Relaxed structures from a DFT study of Ta(NH2)Cl4 adsorbed on N-terminated ε-TaN(10-11)

They can include metastable forms and reference structures, such as a clean host or a free molecule. Learned potentials proposed many of the starting structures, and made any amorphous part.

A slab (Cl4H2N49Ta49), relaxed in rev-vdW-DF2 with the first 56 atoms held:
104
Lattice="10.7408 0 0 0 10.4199 0 0 0 27.5" pbc="T T F"
N 3.712 1.023 6
N 9.083 3.628 6
N 3.712 6.233 6
N 9.083 8.838 6
Ta 5.541 0 6.553
Ta 0.17 2.605 6.553
Ta 5.541 5.21 6.553
Ta 0.17 7.815 6.553
Ta 2.224 0 6.961
N 7.594 0.559 6.961
Ta 7.594 2.605 6.961
N 2.224 3.164 6.961
Ta 2.224 5.21 6.961
N 7.594 5.769 6.961
Ta 7.594 7.815 6.961
N 2.224 8.374 6.961
Ta 9.648 0 7.369
Ta 4.277 2.605 7.369
Ta 9.648 5.21 7.369
Ta 4.277 7.815 7.369
N 0.735 1.023 7.922
N 6.106 3.628 7.922
N 0.735 6.233 7.922
N 6.106 8.838 7.922
N 5.292 1.023 8.447
N 10.662 3.628 8.447
N 5.292 6.233 8.447
N 10.662 8.838 8.447
Ta 7.12 0 9
Ta 1.75 2.605 9
Ta 7.12 5.21 9
Ta 1.75 7.815 9
Ta 3.803 0 9.408
N 9.174 0.559 9.408
Ta 9.174 2.605 9.408
N 3.803 3.164 9.408
Ta 3.803 5.21 9.408
N 9.174 5.769 9.408
Ta 9.174 7.815 9.408
N 3.803 8.374 9.408
Ta 0.486 0 9.816
Ta 5.857 2.605 9.816
Ta 0.486 5.21 9.816
Ta 5.857 7.815 9.816
N 2.315 1.023 10.369
N 7.685 3.628 10.369
N 2.315 6.233 10.369
N 7.685 8.838 10.369
N 6.872 1.023 10.894
N 1.501 3.628 10.894
N 6.872 6.233 10.894
N 1.501 8.838 10.894
Ta 8.7 0 11.447
Ta 3.33 2.605 11.447
Ta 8.7 5.21 11.447
Ta 3.33 7.815 11.447
Ta 5.384 5.205 11.835
N 0.01 5.776 11.83
Ta 0.015 7.809 11.85
Ta 5.392 10.408 11.85
N 0.015 0.558 11.854
Ta 0.017 2.604 11.867
N 5.381 3.168 11.856
N 5.389 8.366 11.855
Ta 2.075 0.003 12.258
Ta 7.439 2.603 12.267
Ta 2.064 5.2 12.255
Ta 7.45 7.819 12.283
N 3.905 1.022 12.784
N 9.262 3.634 12.803
N 3.908 6.224 12.796
N 9.27 8.836 12.816
N 3.055 8.819 13.335
N 8.424 0.983 13.355
N 3.032 3.591 13.354
N 8.379 6.192 13.364
Ta 4.967 2.632 13.921
Ta 10.315 5.234 13.888
Ta 5.005 7.811 13.945
Ta 10.386 10.41 13.913
Ta 1.525 7.788 14.248
Ta 6.843 0.002 14.26
N 1.644 0.627 14.305
Ta 1.454 2.636 14.289
N 6.986 3.159 14.291
N 1.615 5.781 14.254
N 7.007 8.422 14.308
Ta 6.947 5.155 14.467
Ta 3.718 0.043 14.591
Ta 9.065 2.59 14.639
Ta 3.705 5.264 14.618
Ta 9.119 7.773 14.701
N 0.057 8.784 15.105
N 5.356 0.986 15.153
N 5.313 6.213 15.178
N 10.725 3.693 15.267
N 7.338 4.962 16.584
Ta 9.542 4.827 16.718
H 6.939 4.077 16.924
Cl 8.806 2.416 17.068
Cl 8.8 7.373 17.06
H 6.922 5.698 17.163
Cl 0.955 5.69 17.327
Cl 9.118 4.848 19.079

A slab (Cl4H2N49Ta49), relaxed in rev-vdW-DF2 with the first 56 atoms held:
104
Lattice="10.7408 0 0 0 10.4199 0 0 0 27.5" pbc="T T F"
N 3.712 1.023 6
N 9.083 3.628 6
N 3.712 6.233 6
N 9.083 8.838 6
Ta 5.541 0 6.553
Ta 0.17 2.605 6.553
Ta 5.541 5.21 6.553
Ta 0.17 7.815 6.553
Ta 2.224 0 6.961
N 7.594 0.559 6.961
Ta 7.594 2.605 6.961
N 2.224 3.164 6.961
Ta 2.224 5.21 6.961
N 7.594 5.769 6.961
Ta 7.594 7.815 6.961
N 2.224 8.374 6.961
Ta 9.648 0 7.369
Ta 4.277 2.605 7.369
Ta 9.648 5.21 7.369
Ta 4.277 7.815 7.369
N 0.735 1.023 7.922
N 6.106 3.628 7.922
N 0.735 6.233 7.922
N 6.106 8.838 7.922
N 5.292 1.023 8.447
N 10.662 3.628 8.447
N 5.292 6.233 8.447
N 10.662 8.838 8.447
Ta 7.12 0 9
Ta 1.75 2.605 9
Ta 7.12 5.21 9
Ta 1.75 7.815 9
Ta 3.803 0 9.408
N 9.174 0.559 9.408
Ta 9.174 2.605 9.408
N 3.803 3.164 9.408
Ta 3.803 5.21 9.408
N 9.174 5.769 9.408
Ta 9.174 7.815 9.408
N 3.803 8.374 9.408
Ta 0.486 0 9.816
Ta 5.857 2.605 9.816
Ta 0.486 5.21 9.816
Ta 5.857 7.815 9.816
N 2.315 1.023 10.369
N 7.685 3.628 10.369
N 2.315 6.233 10.369
N 7.685 8.838 10.369
N 6.872 1.023 10.894
N 1.501 3.628 10.894
N 6.872 6.233 10.894
N 1.501 8.838 10.894
Ta 8.7 0 11.447
Ta 3.33 2.605 11.447
Ta 8.7 5.21 11.447
Ta 3.33 7.815 11.447
N 0.017 0.559 11.847
N 5.378 3.147 11.839
Ta 5.398 10.394 11.847
Ta 0.029 2.599 11.853
Ta 5.381 5.192 11.851
N 0.013 5.772 11.869
Ta 0.026 7.806 11.863
N 5.383 8.356 11.857
Ta 7.436 2.598 12.254
Ta 2.065 5.201 12.31
Ta 7.437 7.823 12.258
Ta 2.074 10.413 12.261
N 3.912 1.002 12.78
N 9.28 3.642 12.794
N 3.891 6.224 12.803
N 9.267 8.843 12.777
N 8.434 1.02 13.327
N 3.049 3.57 13.346
N 3.037 8.797 13.335
N 8.403 6.229 13.383
Ta 10.353 0.003 13.912
Ta 4.986 2.58 13.907
Ta 10.285 5.242 13.937
Ta 4.99 7.794 13.923
Ta 6.854 5.155 14.217
Ta 6.876 0.026 14.266
N 1.67 0.501 14.307
N 7 3.138 14.325
N 6.981 8.432 14.306
Ta 1.572 2.556 14.373
N 1.616 5.77 14.429
Ta 1.534 7.854 14.381
Ta 3.709 0.02 14.595
Ta 9.079 2.651 14.574
Ta 9.005 7.922 14.634
Ta 3.748 5.132 14.683
N 5.441 6.173 15.109
N 10.701 8.848 15.127
N 5.363 0.967 15.158
N 10.707 3.642 15.28
N 9.67 6.298 15.907
Ta 1.253 4.725 16.352
H 8.996 5.704 16.399
H 10.28 6.724 16.622
Cl 1.786 2.229 16.867
Cl 1.693 7.264 16.929
Cl 3.633 4.746 17.118
Cl 0.242 4.671 18.49

A slab (Cl4H2N49Ta49), relaxed in rev-vdW-DF2 with the first 56 atoms held:
104
Lattice="10.7408 0 0 0 10.4199 0 0 0 27.5" pbc="T T F"
N 3.712 1.023 6
N 9.083 3.628 6
N 3.712 6.233 6
N 9.083 8.838 6
Ta 5.541 0 6.553
Ta 0.17 2.605 6.553
Ta 5.541 5.21 6.553
Ta 0.17 7.815 6.553
Ta 2.224 0 6.961
N 7.594 0.559 6.961
Ta 7.594 2.605 6.961
N 2.224 3.164 6.961
Ta 2.224 5.21 6.961
N 7.594 5.769 6.961
Ta 7.594 7.815 6.961
N 2.224 8.374 6.961
Ta 9.648 0 7.369
Ta 4.277 2.605 7.369
Ta 9.648 5.21 7.369
Ta 4.277 7.815 7.369
N 0.735 1.023 7.922
N 6.106 3.628 7.922
N 0.735 6.233 7.922
N 6.106 8.838 7.922
N 5.292 1.023 8.447
N 10.662 3.628 8.447
N 5.292 6.233 8.447
N 10.662 8.838 8.447
Ta 7.12 0 9
Ta 1.75 2.605 9
Ta 7.12 5.21 9
Ta 1.75 7.815 9
Ta 3.803 0 9.408
N 9.174 0.559 9.408
Ta 9.174 2.605 9.408
N 3.803 3.164 9.408
Ta 3.803 5.21 9.408
N 9.174 5.769 9.408
Ta 9.174 7.815 9.408
N 3.803 8.374 9.408
Ta 0.486 0 9.816
Ta 5.857 2.605 9.816
Ta 0.486 5.21 9.816
Ta 5.857 7.815 9.816
N 2.315 1.023 10.369
N 7.685 3.628 10.369
N 2.315 6.233 10.369
N 7.685 8.838 10.369
N 6.872 1.023 10.894
N 1.501 3.628 10.894
N 6.872 6.233 10.894
N 1.501 8.838 10.894
Ta 8.7 0 11.447
Ta 3.33 2.605 11.447
Ta 8.7 5.21 11.447
Ta 3.33 7.815 11.447
N 0.018 0.557 11.847
Ta 0.02 2.601 11.846
N 5.379 3.155 11.841
N 5.39 8.363 11.847
Ta 5.386 5.199 11.854
N 0.013 5.774 11.854
Ta 0.019 7.814 11.872
Ta 5.386 10.403 11.852
Ta 2.07 0.005 12.269
Ta 7.432 2.608 12.257
Ta 2.069 5.204 12.267
Ta 7.454 7.81 12.271
N 3.9 1.017 12.79
N 9.276 3.631 12.796
N 3.892 6.237 12.785
N 9.265 8.839 12.823
N 8.399 1.004 13.313
N 3.058 8.807 13.344
N 3.073 3.58 13.374
N 8.425 6.201 13.411
Ta 10.317 0.065 13.905
Ta 5.001 2.566 13.893
Ta 10.345 5.189 13.901
Ta 4.974 7.799 13.906
N 1.608 0.636 14.269
Ta 1.489 2.608 14.316
N 6.994 3.175 14.321
Ta 6.842 5.188 14.258
N 1.603 5.783 14.258
Ta 1.56 7.779 14.323
N 6.975 8.393 14.279
Ta 6.867 10.403 14.254
Ta 9.081 2.618 14.593
Ta 3.716 10.399 14.632
Ta 3.699 5.226 14.656
Ta 8.994 7.858 14.688
N 5.363 0.955 15.152
N 10.686 3.565 15.179
N 5.361 6.178 15.163
N 10.727 8.989 15.228
N 10.155 6.27 16.132
H 0.111 5.501 16.151
Cl 2.835 3.805 16.476
Cl 2.637 9.079 16.596
H 9.338 5.91 16.652
Ta 0.283 8.06 16.9
Cl 8.553 8.345 17.156
Cl 0.975 7.708 19.109

A slab (Cl4H2N49Ta49), relaxed in rev-vdW-DF2 with the first 56 atoms held:
104
Lattice="10.7408 0 0 0 10.4199 0 0 0 27.5" pbc="T T F"
N 3.712 1.023 6
N 9.083 3.628 6
N 3.712 6.233 6
N 9.083 8.838 6
Ta 5.541 0 6.553
Ta 0.17 2.605 6.553
Ta 5.541 5.21 6.553
Ta 0.17 7.815 6.553
Ta 2.224 0 6.961
N 7.594 0.559 6.961
Ta 7.594 2.605 6.961
N 2.224 3.164 6.961
Ta 2.224 5.21 6.961
N 7.594 5.769 6.961
Ta 7.594 7.815 6.961
N 2.224 8.374 6.961
Ta 9.648 0 7.369
Ta 4.277 2.605 7.369
Ta 9.648 5.21 7.369
Ta 4.277 7.815 7.369
N 0.735 1.023 7.922
N 6.106 3.628 7.922
N 0.735 6.233 7.922
N 6.106 8.838 7.922
N 5.292 1.023 8.447
N 10.662 3.628 8.447
N 5.292 6.233 8.447
N 10.662 8.838 8.447
Ta 7.12 0 9
Ta 1.75 2.605 9
Ta 7.12 5.21 9
Ta 1.75 7.815 9
Ta 3.803 0 9.408
N 9.174 0.559 9.408
Ta 9.174 2.605 9.408
N 3.803 3.164 9.408
Ta 3.803 5.21 9.408
N 9.174 5.769 9.408
Ta 9.174 7.815 9.408
N 3.803 8.374 9.408
Ta 0.486 0 9.816
Ta 5.857 2.605 9.816
Ta 0.486 5.21 9.816
Ta 5.857 7.815 9.816
N 2.315 1.023 10.369
N 7.685 3.628 10.369
N 2.315 6.233 10.369
N 7.685 8.838 10.369
N 6.872 1.023 10.894
N 1.501 3.628 10.894
N 6.872 6.233 10.894
N 1.501 8.838 10.894
Ta 8.7 0 11.447
Ta 3.33 2.605 11.447
Ta 8.7 5.21 11.447
Ta 3.33 7.815 11.447
Ta 0.013 2.596 11.841
N 5.386 8.368 11.847
N 0.015 0.552 11.851
N 5.38 3.151 11.856
Ta 5.394 5.19 11.851
N 0 5.768 11.858
Ta 0.027 7.804 11.877
Ta 5.382 10.411 11.853
Ta 2.072 0.007 12.266
Ta 7.432 2.605 12.258
Ta 2.057 5.204 12.267
Ta 7.45 7.816 12.272
N 3.897 1.03 12.8
N 9.274 3.627 12.799
N 3.9 6.223 12.788
N 9.272 8.832 12.818
N 8.399 1.006 13.302
N 3.045 3.608 13.326
N 3.072 8.81 13.342
N 8.42 6.21 13.434
Ta 10.314 0.053 13.897
Ta 4.968 2.6 13.935
Ta 10.343 5.172 13.93
Ta 4.983 7.82 13.902
Ta 6.862 0.011 14.256
N 1.597 0.618 14.271
Ta 1.504 2.602 14.262
N 6.989 3.17 14.318
Ta 6.834 5.181 14.261
N 1.634 5.761 14.332
Ta 1.583 7.783 14.304
N 6.972 8.418 14.286
Ta 9.089 2.597 14.596
Ta 3.726 5.241 14.593
Ta 3.703 0.003 14.653
Ta 8.98 7.884 14.703
N 5.36 0.957 15.16
N 10.732 3.512 15.171
N 5.366 6.197 15.157
N 0.04 8.885 15.152
N 10.018 6.277 15.843
H 0.26 6.182 16.169
H 9.434 5.788 16.53
Cl 2.721 9.015 16.538
Ta 0.133 8.469 17.054
Cl 8.45 8.408 17.19
Cl 0.255 0.094 18.129
Cl 0.938 6.859 18.544

A slab (Cl4H2N49Ta49), relaxed in rev-vdW-DF2 with the first 56 atoms held:
104
Lattice="10.7408 0 0 0 10.4199 0 0 0 27.5" pbc="T T F"
N 3.712 1.023 6
N 9.083 3.628 6
N 3.712 6.233 6
N 9.083 8.838 6
Ta 5.541 0 6.553
Ta 0.17 2.605 6.553
Ta 5.541 5.21 6.553
Ta 0.17 7.815 6.553
Ta 2.224 0 6.961
N 7.594 0.559 6.961
Ta 7.594 2.605 6.961
N 2.224 3.164 6.961
Ta 2.224 5.21 6.961
N 7.594 5.769 6.961
Ta 7.594 7.815 6.961
N 2.224 8.374 6.961
Ta 9.648 0 7.369
Ta 4.277 2.605 7.369
Ta 9.648 5.21 7.369
Ta 4.277 7.815 7.369
N 0.735 1.023 7.922
N 6.106 3.628 7.922
N 0.735 6.233 7.922
N 6.106 8.838 7.922
N 5.292 1.023 8.447
N 10.662 3.628 8.447
N 5.292 6.233 8.447
N 10.662 8.838 8.447
Ta 7.12 0 9
Ta 1.75 2.605 9
Ta 7.12 5.21 9
Ta 1.75 7.815 9
Ta 3.803 0 9.408
N 9.174 0.559 9.408
Ta 9.174 2.605 9.408
N 3.803 3.164 9.408
Ta 3.803 5.21 9.408
N 9.174 5.769 9.408
Ta 9.174 7.815 9.408
N 3.803 8.374 9.408
Ta 0.486 0 9.816
Ta 5.857 2.605 9.816
Ta 0.486 5.21 9.816
Ta 5.857 7.815 9.816
N 2.315 1.023 10.369
N 7.685 3.628 10.369
N 2.315 6.233 10.369
N 7.685 8.838 10.369
N 6.872 1.023 10.894
N 1.501 3.628 10.894
N 6.872 6.233 10.894
N 1.501 8.838 10.894
Ta 8.7 0 11.447
Ta 3.33 2.605 11.447
Ta 8.7 5.21 11.447
Ta 3.33 7.815 11.447
N 0.01 0.572 11.816
Ta 5.388 10.415 11.843
Ta 0.01 2.606 11.85
N 5.393 3.153 11.858
Ta 5.395 5.196 11.851
N 0.013 5.764 11.859
Ta 0.019 7.809 11.866
N 5.381 8.378 11.858
Ta 2.067 10.411 12.239
Ta 7.457 2.609 12.295
Ta 2.074 5.212 12.257
Ta 7.441 7.814 12.274
N 3.901 1.013 12.792
N 9.266 3.629 12.823
N 3.908 6.232 12.785
N 9.264 8.838 12.807
N 3.06 3.614 13.328
N 8.384 0.979 13.363
N 8.424 6.2 13.373
N 3.036 8.804 13.352
Ta 10.329 0.019 13.86
Ta 4.997 2.605 13.944
Ta 10.377 5.196 13.92
Ta 4.968 7.838 13.925
N 1.608 0.583 14.206
Ta 1.528 2.584 14.233
N 7.021 3.195 14.341
Ta 6.845 5.199 14.267
N 1.638 5.82 14.307
Ta 1.47 7.831 14.276
N 6.984 8.39 14.295
Ta 6.897 10.386 14.425
Ta 3.656 0.059 14.628
Ta 3.72 5.254 14.59
Ta 9.145 2.504 14.736
Ta 9.07 7.82 14.664
N 0.061 3.562 15.114
N 5.263 1.008 15.154
N 5.363 6.192 15.151
N 0.018 8.912 15.241
Ta 9.755 10.167 16.713
N 9.227 1.937 16.816
Cl 7.2 10.382 16.882
Cl 8.857 7.786 17.098
Cl 1.305 0.383 17.197
H 10.022 2.427 17.245
H 8.438 2.043 17.462
Cl 9.552 10.277 19.099
